Relaxed surfaces of As2CaSn2 (R-3m)

Miller indices refer to the conventional cell with roughly a = 4.1 Å, c = 26.6 Å. A slab's termination, or an adsorbate's site, needn't be the most stable one. Unless it was free, the lattice is the bulk crystal's, which may come from another functional.

A (01-12) slab (10 As, 5 Ca and 10 Sn atoms), relaxed in r2SCAN+rVV10:
25
Lattice="4.1562 0 0 0 8.9943 0 0 0 31.8122" pbc="T T F"
Sn 0 1.851 7.786
As 2.078 0.16 8.371
Ca 0 7.113 9.099
As 2.078 5.082 9.624
Sn 0 3.507 10.35
Sn 2.078 0.841 11.021
As 0 8.195 11.836
Ca 2.078 6.094 12.429
As 0 4.003 13.087
Sn 2.078 2.364 13.886
Sn 0 8.871 14.478
As 2.078 7.206 15.263
Ca 0 5.153 15.906
As 2.078 3.101 16.549
Sn 0 1.436 17.335
Sn 2.078 7.943 17.926
As 0 6.304 18.725
Ca 2.078 4.212 19.383
As 0 2.111 19.976
Sn 2.078 0.471 20.791
Sn 0 6.8 21.462
As 2.078 5.225 22.188
Ca 0 3.193 22.713
As 2.078 1.152 23.441
Sn 0 8.456 24.026

A (0001) slab (4 As, 2 Ca and 4 Sn atoms), relaxed in r2SCAN+rVV10:
10
Lattice="4.1562 0 0 -2.0781 3.5993 0 0 0 30.0924" pbc="T T F"
Sn 0 0 7.472
As 2.078 1.2 8.908
Ca 0 2.4 10.715
As 0 0 12.53
Sn 2.078 1.2 13.92
Sn 0 2.4 16.172
As 0 0 17.562
Ca 2.078 1.2 19.378
As 0 2.4 21.184
Sn 0 0 22.621

A (0 2 -2 13) slab (16 As, 8 Ca and 16 Sn atoms), relaxed in r2SCAN+rVV10:
40
Lattice="4.1562 0 0 2.0781 23.3201 0 0 0 25.1008" pbc="T T F"
Sn 4.156 4.222 7.422
As 2.078 6.006 7.573
Ca 4.156 7.958 7.958
As 2.078 10.155 8.24
Sn 4.156 11.914 8.519
Sn 2.078 14.707 8.819
As 4.156 16.448 8.997
Ca 2.078 18.442 9.424
As 4.156 20.571 9.723
Sn 2.078 22.343 9.662
Sn 2.078 1.724 10.003
As 4.156 3.52 10.182
Ca 2.078 5.597 10.477
Sn 2.078 9.607 10.914
As 4.156 7.788 10.955
Sn 4.156 12.165 11.524
As 2.078 13.924 11.534
Ca 4.156 16.073 11.938
As 2.078 18.21 12.409
Sn 4.156 19.998 12.411
As 2.078 1.122 12.691
Sn 2.078 22.655 12.69
Ca 4.156 3.26 13.163
As 2.078 5.409 13.567
Sn 4.156 7.168 13.577
As 4.156 11.544 14.146
Sn 2.078 9.726 14.187
Ca 2.078 13.735 14.624
As 4.156 15.812 14.919
Sn 2.078 17.608 15.098
Sn 4.156 20.31 15.439
As 2.078 22.082 15.378
Ca 2.078 0.89 15.677
As 4.156 2.885 16.104
Sn 2.078 4.626 16.281
Sn 4.156 7.418 16.582
As 2.078 9.178 16.861
Ca 4.156 11.374 17.143
As 2.078 13.327 17.528
Sn 4.156 15.11 17.678

A (0 1 -1 11) slab (12 As, 6 Ca and 12 Sn atoms), relaxed in r2SCAN+rVV10:
30
Lattice="4.1562 0 0 2.0781 15.7897 0 0 0 27.618" pbc="T T F"
Sn 4.156 2.985 7.539
As 2.078 4.681 8.13
Ca 4.156 6.479 8.957
Sn 4.156 15.706 9.462
As 2.078 8.557 9.737
As 4.156 1.654 10.048
Sn 4.156 10.221 10.338
Ca 2.078 3.597 10.842
Sn 2.078 12.843 11.325
As 4.156 5.634 11.851
As 4.156 14.554 11.978
Sn 2.078 7.416 12.215
Ca 4.156 0.718 12.846
Sn 4.156 9.824 13.344
As 2.078 2.723 13.835
As 2.078 11.553 13.783
Sn 4.156 4.452 14.274
Ca 4.156 13.558 14.772
Sn 2.078 6.86 15.403
As 2.078 15.512 15.64
As 4.156 8.643 15.767
Sn 2.078 1.433 16.293
Ca 2.078 10.679 16.776
Sn 4.156 4.056 17.28
As 4.156 12.623 17.57
As 2.078 5.719 17.881
Sn 2.078 14.36 18.156
Ca 4.156 7.797 18.661
As 2.078 9.595 19.488
Sn 4.156 11.292 20.079

A (01-15) slab (10 As, 5 Ca and 10 Sn atoms), relaxed in r2SCAN+rVV10:
25
Lattice="4.1562 0 0 2.0781 10.5416 0 0 0 27.1607" pbc="T T F"
As 4.156 0.256 7.664
Sn 2.078 6.233 7.719
Sn 4.156 9.037 7.743
Ca 2.078 2.278 7.788
As 4.156 4.455 7.762
Sn 4.156 4.228 10.475
Ca 4.156 0.248 10.596
As 4.156 8.633 10.57
Sn 2.078 6.858 10.73
As 2.078 2.425 10.757
Sn 2.078 2.257 13.472
As 2.078 6.605 13.464
Ca 4.156 8.794 13.58
As 4.156 0.441 13.697
Sn 4.156 4.789 13.689
Sn 4.156 0.187 16.431
As 4.156 4.621 16.404
Ca 2.078 6.798 16.565
As 4.156 8.954 16.591
Sn 2.078 2.817 16.686
Sn 4.156 0.812 19.442
As 2.078 2.591 19.399
Ca 4.156 4.768 19.373
Sn 4.156 8.55 19.417
As 2.078 6.79 19.497

A (01-18) slab (12 As, 6 Ca and 12 Sn atoms), relaxed in r2SCAN+rVV10:
30
Lattice="4.1562 0 0 0 12.9331 0 0 0 28.6183" pbc="T T F"
Sn 0 3.665 7.534
As 2.078 5.432 7.816
Ca 0 7.361 8.361
As 2.078 9.527 8.843
Sn 0 11.268 9.143
Sn 2.078 1.014 9.881
As 0 2.787 10.25
Ca 2.078 4.833 10.679
As 0 6.934 11.327
Sn 2.078 8.74 11.447
Sn 0 11.256 12.248
As 2.078 0.111 12.51
Ca 0 2.22 13.125
As 2.078 4.328 13.768
Sn 0 6.154 13.935
Sn 2.078 8.605 14.684
As 0 10.43 14.851
Ca 2.078 12.538 15.494
As 0 1.715 16.109
Sn 2.078 3.502 16.37
Sn 0 6.018 17.171
As 2.078 7.824 17.291
Ca 0 9.925 17.94
As 2.078 11.972 18.369
Sn 0 0.811 18.737
Sn 2.078 3.49 19.476
As 0 5.231 19.775
Ca 2.078 7.398 20.258
As 0 9.327 20.802
Sn 2.078 11.093 21.084

A (21-31) slab (16 As, 8 Ca and 16 Sn atoms), relaxed in r2SCAN+rVV10:
40
Lattice="8.9943 0 0 -2.8808 10.6121 0 0 0 26.6759" pbc="T T F"
Sn 1.907 5.151 7.65
As 1.087 2.669 8.039
Ca -0.021 0.098 8.8
As 5.02 7.991 9.091
Sn 1.082 9.1 9.149
As 0.252 6.518 9.435
Sn 4.077 5.66 9.871
Ca -0.784 3.781 9.982
Sn 2.75 2.375 10.119
As 6.98 1.165 10.513
As -0.769 10.305 10.795
Sn 3.51 9.217 10.911
Ca -1.922 7.593 11.195
Sn 1.727 6.107 11.65
As 5.922 4.881 11.734
As 1.182 3.509 12.159
Sn 5.223 2.245 12.256
Ca 0.002 0.825 12.687
Sn 0.848 10.027 12.965
As 4.949 8.677 13.179
As 0.204 7.371 13.496
Sn 4.305 6.021 13.711
Ca -0.963 4.611 13.989
Sn 2.811 3.192 14.42
As 6.852 1.927 14.517
As 2.112 0.556 14.942
Sn 3.426 9.942 15.026
Ca -1.919 8.456 15.481
Sn 1.643 6.831 15.765
As 5.922 5.744 15.881
As 1.054 4.272 16.163
Sn 5.284 3.061 16.557
Ca -0.177 1.655 16.694
Sn 1.076 10.388 16.805
As 4.901 9.53 17.241
Sn 4.072 6.949 17.527
As 0.133 8.058 17.585
Ca -0.94 5.339 17.876
As 6.947 2.767 18.637
Sn 6.127 0.285 19.026

A (1 2 -3 14) slab (20 As, 10 Ca and 20 Sn atoms), relaxed in r2SCAN+rVV10:
50
Lattice="10.9961 0 0 0 10.7445 0 0 0 25.6836" pbc="T T F"
As 0.019 8.303 7.479
Sn 10.025 1.953 7.885
Ca 9.32 6.01 8.071
As 7.868 3.443 8.297
Sn 8.986 9.699 8.284
As 7.065 7.705 8.638
Sn 6.236 1.308 8.864
Ca 5.532 5.058 9.063
As 3.918 2.657 9.406
Sn 4.795 8.95 9.368
As 3.196 6.82 9.715
Sn 2.388 0.477 9.89
Sn 0.821 8.254 10.022
Ca 1.697 4.3 10.252
As 10.992 1.794 10.476
As 10.278 6.035 10.853
Ca 8.652 3.482 11.156
Sn 7.878 7.433 11.239
Sn 9.466 10.387 11.174
As 7.078 0.939 11.547
As 6.305 5.276 11.923
Ca 4.725 2.675 12.25
Sn 5.47 9.577 12.24
Sn 3.931 6.65 12.382
As 3.095 0.158 12.58
As 2.403 4.45 13.104
Sn 1.567 8.703 13.302
Ca 0.773 1.934 13.434
Sn 0.028 5.776 13.443
As 10.189 10.077 13.76
As 9.416 3.67 14.136
Sn 8.616 7.92 14.445
Ca 7.842 1.126 14.528
Sn 7.028 4.966 14.509
As 6.216 9.318 14.83
As 5.502 2.814 15.208
Ca 3.801 0.308 15.432
Sn 4.678 7.099 15.662
Sn 3.11 4.131 15.794
As 2.302 8.533 15.968
As 1.58 1.952 16.278
Sn 0.703 6.403 16.315
Ca 10.963 10.295 16.621
Sn 10.258 3.3 16.82
As 9.43 7.648 17.046
As 8.627 1.166 17.386
Sn 7.508 5.654 17.4
Ca 7.175 9.343 17.613
Sn 6.47 2.656 17.798
As 5.479 7.05 18.205
